Relaxed point defects in Ca4ZrN4 (P-1)

Each is one defect in a periodic cell, named by the atoms that it adds and removes. Nearby atoms may have rearranged, and its site needn't be the most stable one. Unless it was free, the lattice is the bulk crystal's, which may come from another functional.

As in place of one Ca atom (AsCa23N24Zr6, charge +3), loosely relaxed in r2SCAN:
54
Lattice="8.3603 5.696 -0.0012 0.8169 -5.4453 -8.7593 -0.8204 5.9407 -8.7665" pbc="T T T"
N 4.173 3.393 -14.252
N 0.026 0.347 -14.165
Ca 2.066 1.825 -13.995
Ca 6.345 4.577 -13.783
Ca 5.143 1.77 -12.51
Ca 7.378 7.515 -12.456
Ca 3.301 4.647 -12.377
Ca 1.019 -1.083 -12.335
N 3.041 0.364 -12.146
N 7.293 3.07 -12.128
N 5.308 6.068 -12.056
N 1.316 3.138 -12.015
Zr 2.367 1.8 -10.779
Zr 8.342 1.917 -10.816
Zr 4.539 7.578 -10.8
N 1.683 -2.631 -10.491
Ca 3.742 -1.224 -10.475
Ca -0.075 4.413 -10.523
N 6.195 8.835 -10.475
Ca 6.095 4.357 -10.375
N 4.286 2.634 -10.167
N 1.32 1.118 -9.205
N 6.954 1.539 -9.099
N 3.571 6.872 -9.108
As 5.142 1.697 -8.764
Ca 7.412 7.398 -8.828
Ca 0.883 -1.13 -8.714
Ca 7.036 -1.072 -8.706
Ca 3.11 4.587 -8.686
N 4.639 -0.056 -8.387
N 0.791 5.09 -8.445
N 6.99 5.132 -8.32
N 4.599 2.787 -7.335
Ca 2.395 1.626 -7.153
N 2.147 -2.498 -7.052
Ca 4.618 7.395 -7.059
Ca 8.467 1.769 -7.031
N 6.549 8.883 -7.049
Zr 3.824 -1.328 -6.736
Zr 6.114 4.232 -6.748
Zr -0.07 4.309 -6.732
N 1.16 3.049 -5.549
N 5.23 5.643 -5.467
N 3.1 0.012 -5.375
N 7.296 3.077 -5.439
Ca 7.349 7.225 -5.276
Ca 5.143 1.497 -5.204
Ca 1.044 -1.364 -5.021
Ca 3.218 4.31 -4.975
Ca 2.014 1.587 -3.73
Ca 6.326 4.336 -3.584
N 4.169 2.819 -3.328
N 8.271 5.884 -3.332
Ca 2.103 1.408 -0.074

As in place of one Ca atom (AsCa23N24Zr6, charge +1), relaxed in r2SCAN:
54
Lattice="8.3603 5.696 -0.0012 0.8169 -5.4453 -8.7593 -0.8204 5.9407 -8.7665" pbc="T T T"
N 0.124 0.542 -14.195
N 4.375 3.558 -14.205
As 1.623 1.847 -14.101
Ca 6.399 4.636 -13.769
Ca 5.062 1.885 -12.548
N 1.171 2.858 -12.473
Ca 7.279 7.557 -12.514
Ca 1.116 -1.071 -12.251
Ca 3.336 4.654 -12.343
N 7.325 3.133 -12.076
N 5.331 6.105 -12.115
N 3.204 0.262 -11.89
Zr 2.351 1.816 -10.91
Zr 8.444 1.871 -10.806
Zr 4.574 7.572 -10.825
N 3.967 3.096 -10.571
Ca -0.085 4.376 -10.529
Ca 6.06 4.424 -10.456
N 6.278 8.77 -10.511
N 1.781 -2.669 -10.39
Ca 3.852 -1.404 -10.411
N 7.422 1.106 -9.186
N 1.355 1.21 -9.215
N 3.629 6.855 -9.126
Ca 5.115 1.581 -8.883
Ca 1.323 7.223 -8.757
Ca 7.428 7.345 -8.807
Ca 7.023 -1.167 -8.691
Ca 0.996 -1.078 -8.71
Ca 3.193 4.525 -8.747
N 0.87 4.925 -8.478
N 7.069 5.015 -8.363
N 4.676 -0.694 -8.331
Ca 2.341 1.765 -7.083
Ca 8.326 1.805 -7.126
N 4.35 3.113 -7.08
Ca 4.566 7.476 -7.029
N 6.649 8.888 -7.01
N 2.092 -2.811 -6.807
Zr -0.004 4.335 -6.739
Zr 6.034 4.308 -6.715
Zr 3.843 -1.444 -6.636
N 3.025 0.051 -5.425
N 1.122 3.127 -5.448
N 7.185 3.089 -5.446
N 5.318 5.806 -5.414
Ca 5.069 1.57 -5.245
Ca 7.347 7.286 -5.216
Ca 0.966 -1.347 -5.079
Ca 3.233 4.433 -5.034
Ca 2.059 1.589 -3.744
Ca 6.284 4.405 -3.543
N 0.028 0.136 -3.36
N 4.221 2.799 -3.349

As in place of one Ca atom (AsCa23N24Zr6, charge -1), loosely relaxed in r2SCAN:
54
Lattice="8.3603 5.696 -0.0012 0.8169 -5.4453 -8.7593 -0.8204 5.9407 -8.7665" pbc="T T T"
N 4.128 3.381 -14.246
N 8.329 6.009 -14.179
Ca 1.989 1.841 -13.992
Ca 6.297 4.567 -13.735
Ca 7.299 7.546 -12.507
Ca 3.214 4.688 -12.357
Ca 1.017 -1.04 -12.29
Ca 5.072 1.826 -12.336
N 2.975 0.479 -12.141
N 1.019 3.112 -12.146
N 5.252 6.093 -12.141
N 7.258 3.084 -12.008
Zr 8.485 1.867 -10.825
Zr 2.231 1.966 -10.84
Zr 4.533 7.57 -10.836
N 3.77 3.288 -10.611
N 1.787 -2.62 -10.503
Ca 3.853 -1.089 -10.467
Ca -0.15 4.472 -10.467
N 6.258 8.709 -10.524
Ca 5.909 4.297 -10.365
As 5.797 1.054 -9.299
N 1.344 1.135 -9.151
N 7.775 0.759 -9.145
N 3.629 6.95 -9.077
Ca 1.307 7.34 -8.824
Ca 7.413 7.269 -8.821
Ca 0.907 -1.135 -8.727
Ca 3.175 4.587 -8.702
Ca 5.451 9.977 -8.671
N 0.87 5.039 -8.385
N 6.979 5.007 -8.376
N 4.964 -0.386 -8.254
Ca 2.458 1.804 -7.166
N 2.111 -2.538 -7.073
Ca 8.384 1.73 -7.057
Ca 4.572 7.382 -6.952
N 6.599 8.74 -7.005
N 4.201 3.355 -6.869
Zr 3.829 -1.346 -6.742
Zr -0.082 4.283 -6.713
Zr 6.001 4.307 -6.678
N 3.055 0.085 -5.463
N 1.077 3.099 -5.434
N 7.167 3.059 -5.439
Ca 5.078 1.598 -5.301
N 5.348 5.803 -5.313
Ca 7.336 7.252 -5.208
Ca 0.979 -1.34 -5.074
Ca 3.222 4.393 -5.017
Ca 2.06 1.651 -3.777
Ca 6.279 4.418 -3.481
N 0.045 0.217 -3.402
N 4.178 2.877 -3.29

As in place of one Ca atom (AsCa23N24Zr6, atomic moments summing to 0.5 μB), loosely relaxed in r2SCAN:
54
Lattice="8.3603 5.696 -0.0012 0.8169 -5.4453 -8.7593 -0.8204 5.9407 -8.7665" pbc="T T T"
N 4.138 3.375 -14.242
N 8.343 6.001 -14.169
Ca 2.014 1.827 -13.994
Ca 6.307 4.573 -13.745
Ca 7.312 7.537 -12.5
Ca 5.065 1.844 -12.374
Ca 3.223 4.694 -12.353
Ca 1.018 -1.037 -12.291
N 1.041 3.094 -12.159
N 3.005 0.467 -12.137
N 5.262 6.111 -12.138
N 7.256 3.08 -12.008
Zr 8.455 1.891 -10.817
Zr 2.255 1.962 -10.84
Zr 4.543 7.584 -10.825
N 3.786 3.298 -10.608
N 1.763 -2.62 -10.491
Ca 3.795 -1.145 -10.494
Ca -0.096 4.433 -10.501
N 6.263 8.743 -10.514
Ca 5.908 4.357 -10.39
As 5.655 1.045 -9.208
N 1.358 1.145 -9.152
N 7.534 0.911 -9.104
N 3.631 6.949 -9.079
Ca 1.322 7.337 -8.827
Ca 7.426 7.278 -8.821
Ca 0.906 -1.121 -8.719
Ca 3.161 4.582 -8.708
Ca 5.504 10.006 -8.657
N 6.981 5.012 -8.387
N 0.821 5.064 -8.398
N 4.956 -0.462 -8.323
Ca 2.448 1.795 -7.154
N 2.126 -2.541 -7.067
Ca 8.443 1.73 -7.028
Ca 4.584 7.379 -6.964
N 6.604 8.745 -6.996
N 4.233 3.315 -6.9
Zr 3.827 -1.365 -6.731
Zr -0.073 4.276 -6.705
Zr 6.016 4.306 -6.692
N 3.065 0.074 -5.469
N 7.194 3.056 -5.457
N 1.097 3.093 -5.432
Ca 5.089 1.601 -5.277
N 5.353 5.79 -5.322
Ca 7.336 7.248 -5.2
Ca 0.989 -1.348 -5.07
Ca 3.239 4.382 -5.029
Ca 2.051 1.639 -3.768
Ca 6.307 4.391 -3.523
N 0.018 0.211 -3.36
N 4.18 2.878 -3.291

As in place of one Ca atom (AsCa23N24Zr6, charge +2, atomic moments summing to 0.7 μB), loosely relaxed in r2SCAN:
54
Lattice="8.3603 5.696 -0.0012 0.8169 -5.4453 -8.7593 -0.8204 5.9407 -8.7665" pbc="T T T"
Ca 6.293 4.805 -17.417
N 0.023 0.308 -14.15
N 4.175 3.346 -14.206
Ca 2.048 1.807 -13.973
Ca 6.338 4.571 -13.76
Ca 7.358 7.523 -12.466
Ca 5.091 1.852 -12.431
Ca 1.026 -1.064 -12.294
Ca 3.277 4.669 -12.3
N 3.069 0.41 -12.095
N 1.12 3.065 -12.082
N 7.28 3.07 -12.068
N 5.307 6.129 -12.09
Zr 2.308 1.896 -10.806
Zr 8.37 1.917 -10.777
Zr 4.549 7.606 -10.788
N 3.912 3.233 -10.566
N 1.709 -2.615 -10.472
Ca -0.094 4.425 -10.517
N 6.221 8.826 -10.459
Ca 3.77 -1.178 -10.416
Ca 6.006 4.398 -10.384
N 1.386 1.142 -9.13
N 3.593 6.875 -9.1
N 7.119 1.361 -9.025
As 5.259 1.463 -8.752
Ca 1.305 7.342 -8.824
Ca 7.449 7.37 -8.807
Ca 0.908 -1.122 -8.684
Ca 3.122 4.569 -8.708
N 0.77 5.086 -8.425
N 7.011 5.098 -8.327
N 4.845 -0.292 -8.241
N 4.677 2.683 -7.393
Ca 2.43 1.656 -7.109
N 2.148 -2.539 -7.038
Ca 8.49 1.747 -7.001
Ca 4.611 7.377 -7.03
N 6.589 8.814 -6.996
Zr 6.108 4.201 -6.763
Zr 3.831 -1.379 -6.664
Zr -0.05 4.28 -6.702
N 1.199 3.076 -5.494
N 5.239 5.622 -5.467
N 3.079 0.028 -5.365
N 7.283 3.088 -5.439
Ca 5.143 1.488 -5.201
Ca 7.329 7.211 -5.234
Ca 1.02 -1.363 -5.018
Ca 3.227 4.361 -4.915
Ca 2.029 1.61 -3.708
Ca 6.319 4.352 -3.573
N 4.178 2.859 -3.3
N 8.285 5.902 -3.317

As in place of one Ca atom (AsCa23N24Zr6, charge +3), relaxed in HSE06:
54
Lattice="8.3603 5.696 -0.0012 0.8169 -5.4453 -8.7593 -0.8204 5.9407 -8.7665" pbc="T T T"
N 4.17 3.402 -14.26
N 0.027 0.346 -14.169
Ca 2.064 1.826 -13.987
Ca 6.349 4.576 -13.789
Ca 5.138 1.768 -12.509
Ca 7.372 7.512 -12.462
Ca 3.297 4.66 -12.392
Ca 1.017 -1.076 -12.335
N 3.037 0.37 -12.14
N 7.288 3.068 -12.126
N 5.304 6.068 -12.06
N 1.323 3.148 -12.009
Zr 2.368 1.805 -10.779
Zr 8.34 1.923 -10.821
Zr 4.542 7.579 -10.805
N 1.672 -2.631 -10.487
Ca 3.742 -1.221 -10.479
Ca -0.069 4.412 -10.508
N 6.198 8.826 -10.477
Ca 6.092 4.357 -10.374
N 4.289 2.618 -10.153
N 1.325 1.118 -9.214
N 6.955 1.524 -9.1
N 3.578 6.87 -9.124
As 5.154 1.686 -8.77
Ca 7.417 7.387 -8.827
Ca 0.88 -1.123 -8.713
Ca 7.036 -1.083 -8.706
Ca 3.103 4.592 -8.685
N 4.648 -0.053 -8.387
N 0.784 5.092 -8.429
N 6.987 5.125 -8.313
N 4.615 2.771 -7.353
Ca 2.388 1.635 -7.157
N 2.155 -2.496 -7.059
Ca 4.611 7.395 -7.066
Ca 8.463 1.777 -7.021
N 6.558 8.873 -7.046
Zr 3.82 -1.328 -6.736
Zr 6.11 4.231 -6.749
Zr -0.073 4.306 -6.727
N 1.159 3.055 -5.544
N 5.224 5.635 -5.472
N 3.097 0.016 -5.39
N 7.293 3.087 -5.439
Ca 7.349 7.222 -5.267
Ca 5.136 1.504 -5.202
Ca 1.045 -1.359 -5.023
Ca 3.214 4.315 -4.962
Ca 2.014 1.586 -3.728
Ca 6.332 4.335 -3.582
N 4.171 2.821 -3.322
N 8.271 5.886 -3.316
Ca 2.112 1.402 -0.078

As in place of one Ca atom (AsCa23N24Zr6, charge +2, atomic moments summing to 0.7 μB), loosely relaxed in HSE06:
54
Lattice="8.3603 5.696 -0.0012 0.8169 -5.4453 -8.7593 -0.8204 5.9407 -8.7665" pbc="T T T"
Ca 6.29 4.794 -17.412
N 0.023 0.305 -14.155
N 4.175 3.351 -14.216
Ca 2.044 1.81 -13.966
Ca 6.34 4.572 -13.764
Ca 7.358 7.523 -12.468
Ca 5.084 1.853 -12.435
Ca 1.024 -1.058 -12.294
Ca 3.289 4.663 -12.299
N 3.064 0.417 -12.089
N 1.121 3.07 -12.076
N 7.276 3.069 -12.069
N 5.312 6.133 -12.088
Zr 2.309 1.904 -10.806
Zr 8.366 1.924 -10.787
Zr 4.549 7.605 -10.794
N 3.923 3.222 -10.559
N 1.698 -2.616 -10.469
Ca -0.095 4.421 -10.509
N 6.216 8.82 -10.458
Ca 3.766 -1.171 -10.415
Ca 6.006 4.398 -10.383
N 1.392 1.141 -9.14
N 3.594 6.882 -9.112
N 7.115 1.353 -9.034
Ca 1.306 7.339 -8.827
Ca 7.454 7.362 -8.807
Ca 0.904 -1.118 -8.684
As 5.272 1.459 -8.747
Ca 3.113 4.577 -8.732
N 0.761 5.089 -8.415
N 7.009 5.091 -8.32
N 4.849 -0.279 -8.231
N 4.688 2.668 -7.404
Ca 2.422 1.659 -7.111
N 2.157 -2.536 -7.044
Ca 8.488 1.749 -7.001
Ca 4.609 7.374 -7.037
N 6.599 8.807 -6.994
Zr 6.105 4.196 -6.766
Zr 3.83 -1.379 -6.658
Zr -0.05 4.279 -6.698
N 1.203 3.084 -5.491
N 5.231 5.611 -5.475
N 3.084 0.025 -5.367
N 7.284 3.093 -5.444
Ca 5.141 1.491 -5.191
Ca 7.326 7.21 -5.229
Ca 1.028 -1.362 -5.019
Ca 3.224 4.368 -4.898
Ca 2.03 1.609 -3.707
Ca 6.324 4.348 -3.577
N 4.177 2.863 -3.292
N 8.282 5.904 -3.308

As in place of one Ca atom (AsCa23N24Zr6, charge +1), loosely relaxed in HSE06:
54
Lattice="8.3603 5.696 -0.0012 0.8169 -5.4453 -8.7593 -0.8204 5.9407 -8.7665" pbc="T T T"
N 4.153 3.364 -14.238
N 8.358 6.004 -14.158
Ca 2.035 1.811 -13.967
Ca 6.323 4.584 -13.746
Ca 7.335 7.525 -12.478
Ca 5.074 1.86 -12.436
Ca 1.029 -1.042 -12.291
Ca 3.254 4.681 -12.327
N 3.067 0.433 -12.106
N 1.087 3.075 -12.131
N 5.28 6.125 -12.111
N 7.27 3.066 -12.017
Zr 2.302 1.934 -10.827
Zr 8.425 1.904 -10.796
Zr 4.552 7.597 -10.806
N 3.851 3.255 -10.602
N 1.726 -2.625 -10.463
Ca 3.759 -1.204 -10.484
Ca -0.063 4.406 -10.502
N 6.26 8.769 -10.49
Ca 5.941 4.376 -10.393
N 1.388 1.141 -9.148
N 7.296 1.061 -9.08
N 3.625 6.923 -9.093
As 5.501 1.218 -8.838
Ca 1.333 7.316 -8.825
Ca 7.448 7.301 -8.808
Ca 0.893 -1.106 -8.69
Ca 3.161 4.553 -8.706
Ca 5.532 10.077 -8.664
N 6.975 5.034 -8.367
N 0.788 5.07 -8.391
N 4.949 -0.433 -8.328
N 2.153 -2.544 -7.057
Ca 2.41 1.775 -7.111
Ca 8.479 1.74 -7.001
Ca 4.604 7.382 -6.998
N 6.602 8.778 -6.99
N 4.295 3.207 -6.937
Zr 3.825 -1.387 -6.697
Zr -0.065 4.276 -6.687
Zr 6.042 4.287 -6.695
N 7.232 3.061 -5.452
N 3.081 0.047 -5.44
N 1.112 3.084 -5.428
N 5.349 5.762 -5.349
Ca 5.097 1.585 -5.217
Ca 7.335 7.239 -5.201
Ca 1.012 -1.359 -5.043
Ca 3.264 4.357 -5.023
Ca 2.04 1.622 -3.741
Ca 6.333 4.365 -3.548
N -0.016 0.207 -3.313
N 4.18 2.873 -3.274

As in place of one Ca atom (AsCa23N24Zr6, atomic moments summing to 0.5 μB), loosely relaxed in HSE06:
54
Lattice="8.3603 5.696 -0.0012 0.8169 -5.4453 -8.7593 -0.8204 5.9407 -8.7665" pbc="T T T"
N 4.141 3.377 -14.247
N 8.339 6.001 -14.169
Ca 2.009 1.829 -13.984
Ca 6.308 4.577 -13.741
Ca 7.313 7.541 -12.493
Ca 5.068 1.832 -12.374
Ca 3.235 4.692 -12.353
Ca 1.021 -1.034 -12.295
N 1.045 3.097 -12.153
N 3.007 0.469 -12.137
N 5.266 6.116 -12.129
N 7.257 3.075 -12.002
Zr 8.453 1.89 -10.819
Zr 2.262 1.964 -10.844
Zr 4.544 7.59 -10.827
N 3.785 3.3 -10.611
N 1.748 -2.622 -10.485
Ca 3.794 -1.153 -10.503
Ca -0.095 4.432 -10.499
N 6.258 8.747 -10.509
Ca 5.912 4.352 -10.38
As 5.643 1.023 -9.223
N 1.365 1.145 -9.164
N 7.503 0.92 -9.103
N 3.637 6.946 -9.09
Ca 1.331 7.338 -8.831
Ca 7.433 7.276 -8.82
Ca 0.897 -1.114 -8.713
Ca 3.156 4.579 -8.707
Ca 5.516 10.004 -8.649
N 6.974 5.016 -8.376
N 0.814 5.068 -8.389
N 4.964 -0.465 -8.328
Ca 2.444 1.799 -7.157
N 2.135 -2.539 -7.073
Ca 8.438 1.731 -7.024
Ca 4.585 7.382 -6.971
N 6.611 8.748 -6.993
N 4.237 3.314 -6.898
Zr 3.832 -1.373 -6.732
Zr -0.073 4.28 -6.699
Zr 6.014 4.301 -6.691
N 3.077 0.066 -5.476
N 7.193 3.057 -5.456
N 1.094 3.098 -5.435
Ca 5.086 1.603 -5.267
N 5.352 5.79 -5.333
Ca 7.331 7.247 -5.202
Ca 0.993 -1.35 -5.069
Ca 3.242 4.384 -5.031
Ca 2.047 1.641 -3.776
Ca 6.302 4.395 -3.529
N 0.014 0.215 -3.355
N 4.177 2.872 -3.29

As in place of one Ca atom (AsCa23N24Zr6, charge -1), relaxed in HSE06:
54
Lattice="8.3603 5.696 -0.0012 0.8169 -5.4453 -8.7593 -0.8204 5.9407 -8.7665" pbc="T T T"
N 4.133 3.382 -14.247
N 8.329 6.009 -14.177
Ca 1.988 1.843 -13.988
Ca 6.3 4.571 -13.729
Ca 7.297 7.553 -12.5
Ca 3.226 4.685 -12.357
Ca 1.019 -1.038 -12.291
Ca 5.077 1.811 -12.333
N 2.976 0.482 -12.144
N 1.021 3.113 -12.145
N 5.254 6.098 -12.133
N 7.257 3.081 -11.999
Zr 8.482 1.862 -10.832
Zr 2.236 1.971 -10.848
Zr 4.535 7.576 -10.837
N 3.767 3.291 -10.609
N 1.77 -2.624 -10.499
Ca 3.853 -1.095 -10.475
Ca -0.149 4.472 -10.462
N 6.25 8.715 -10.519
Ca 5.912 4.287 -10.351
As 5.78 1.044 -9.297
N 1.352 1.135 -9.167
N 7.744 0.771 -9.15
N 3.636 6.956 -9.084
Ca 1.316 7.344 -8.827
Ca 7.422 7.268 -8.823
Ca 0.904 -1.127 -8.724
Ca 3.164 4.589 -8.702
Ca 5.456 9.979 -8.664
N 0.864 5.045 -8.373
N 6.976 5.011 -8.364
N 4.967 -0.391 -8.253
Ca 2.455 1.804 -7.174
N 2.121 -2.533 -7.078
Ca 8.384 1.725 -7.061
Ca 4.574 7.385 -6.955
N 6.607 8.742 -7.005
N 4.202 3.354 -6.871
Zr 3.837 -1.352 -6.739
Zr -0.08 4.284 -6.707
Zr 5.997 4.302 -6.679
N 3.063 0.077 -5.467
N 1.076 3.103 -5.432
N 7.167 3.056 -5.449
Ca 5.078 1.595 -5.298
N 5.349 5.801 -5.325
Ca 7.33 7.253 -5.206
Ca 0.981 -1.344 -5.073
Ca 3.226 4.394 -5.02
Ca 2.056 1.649 -3.781
Ca 6.274 4.42 -3.488
N 0.043 0.219 -3.4
N 4.177 2.869 -3.293
